Relaxed structures: Rh(001) on Y2Si2O7(110) (thortveitite structure)

The metal film is strained to fit the substrate, and the learned potential PET-MAD placed it. DFT then relaxed the substrate's upper half and the film's two nearest planes, with the rest of the film rigid.

The strained film alone (32 Rh atoms), relaxed in r2SCAN+rVV10:
32
Lattice="-0.6993 5.6046 0 -9.4339 0 0 0 0 28.7647" pbc="T T F"
Rh -2.146 0.802 17.161
Rh -9.397 2.206 17.161
Rh -7.214 3.606 17.162
Rh -5.029 5.006 17.162
Rh -6.86 0.801 17.393
Rh -4.68 2.208 17.398
Rh -2.493 3.605 17.396
Rh -9.744 5.008 17.396
Rh -8.665 1.162 19.348
Rh -2.871 1.848 19.35
Rh -6.481 2.562 19.349
Rh -0.688 3.25 19.35
Rh -4.297 3.964 19.35
Rh -2.114 5.365 19.349
Rh -5.055 0.447 19.35
Rh -7.938 4.652 19.35
Rh -3.235 0.104 21.305
Rh -6.86 0.805 21.305
Rh -1.051 1.505 21.305
Rh -4.676 2.206 21.305
Rh -8.301 2.906 21.305
Rh -2.492 3.607 21.305
Rh -6.118 4.307 21.305
Rh -9.743 5.008 21.305
Rh -5.047 0.454 23.199
Rh -8.672 1.155 23.199
Rh -2.863 1.855 23.199
Rh -6.489 2.556 23.199
Rh -0.68 3.256 23.199
Rh -4.305 3.957 23.199
Rh -7.93 4.658 23.199
Rh -2.121 5.358 23.199

The substrate's slab alone (28 O, 8 Si and 8 Y atoms), relaxed in r2SCAN+rVV10:
44
Lattice="-0.6993 5.6046 0 -9.4339 0 0 0 0 28.7647" pbc="T T F"
O -9.166 0.73 5.5
O -4.449 0.73 5.5
O -7.64 3.027 5.726
O -2.923 3.027 5.726
Y -6.667 4.925 6.073
Y -1.95 4.925 6.073
Si -8.317 1.747 6.428
Si -3.6 1.747 6.428
O -7.196 0.748 7.148
O -2.479 0.748 7.148
O -9.236 2.3 7.691
O -4.519 2.3 7.691
O -6.013 4.511 8.093
O -1.296 4.511 8.093
Si -5.144 3.315 8.805
Si -0.427 3.315 8.805
Y -6.802 0.303 9.303
Y -2.085 0.303 9.303
O -6.093 2.366 9.723
O -1.376 2.366 9.723
O -8.688 4.018 9.692
O -3.971 4.018 9.692
O -8.239 1.028 10.86
O -3.522 1.028 10.86
O -6.384 5.043 11.07
O -1.667 5.043 11.071
Y -7.531 3.099 11.366
Y -2.814 3.099 11.366
Si -9.163 0.13 11.861
Si -4.446 0.13 11.861
O -8.986 4.55 12.581
O -4.269 4.55 12.581
O -4.984 1.223 12.953
O -0.267 1.223 12.953
O -7.074 2.7 13.512
O -2.357 2.7 13.512
Si -5.925 1.729 14.223
Si -1.208 1.729 14.223
Y -8.283 4.149 14.583
Y -3.566 4.149 14.583
O -6.572 0.423 14.91
O -1.855 0.423 14.91
O -5.098 2.751 15.165
O -0.381 2.751 15.165

The strained film alone (32 Rh atoms), relaxed in r2SCAN+rVV10:
32
Lattice="-0.6993 5.6046 0 -9.4339 0 0 0 0 28.7647" pbc="T T F"
Rh -1.091 0.237 17.1
Rh -4.716 0.937 17.1
Rh -8.342 1.638 17.1
Rh -2.533 2.339 17.1
Rh -6.158 3.039 17.1
Rh -9.783 3.74 17.1
Rh -3.974 4.44 17.1
Rh -7.599 5.141 17.1
Rh -2.908 0.587 19.031
Rh -6.533 1.287 19.031
Rh -0.724 1.988 19.031
Rh -4.349 2.688 19.031
Rh -7.974 3.389 19.031
Rh -2.166 4.09 19.031
Rh -5.791 4.79 19.031
Rh -9.416 5.491 19.031
Rh -1.097 0.236 21.001
Rh -4.722 0.937 21.001
Rh -8.347 1.637 21.001
Rh -2.538 2.338 21.001
Rh -6.164 3.039 21.001
Rh -9.789 3.739 21.001
Rh -3.98 4.44 21.001
Rh -7.605 5.14 21.001
Rh -2.91 0.587 22.895
Rh -6.535 1.287 22.895
Rh -0.726 1.988 22.895
Rh -4.351 2.688 22.895
Rh -7.976 3.389 22.895
Rh -2.167 4.089 22.895
Rh -5.793 4.79 22.895
Rh -9.418 5.491 22.895
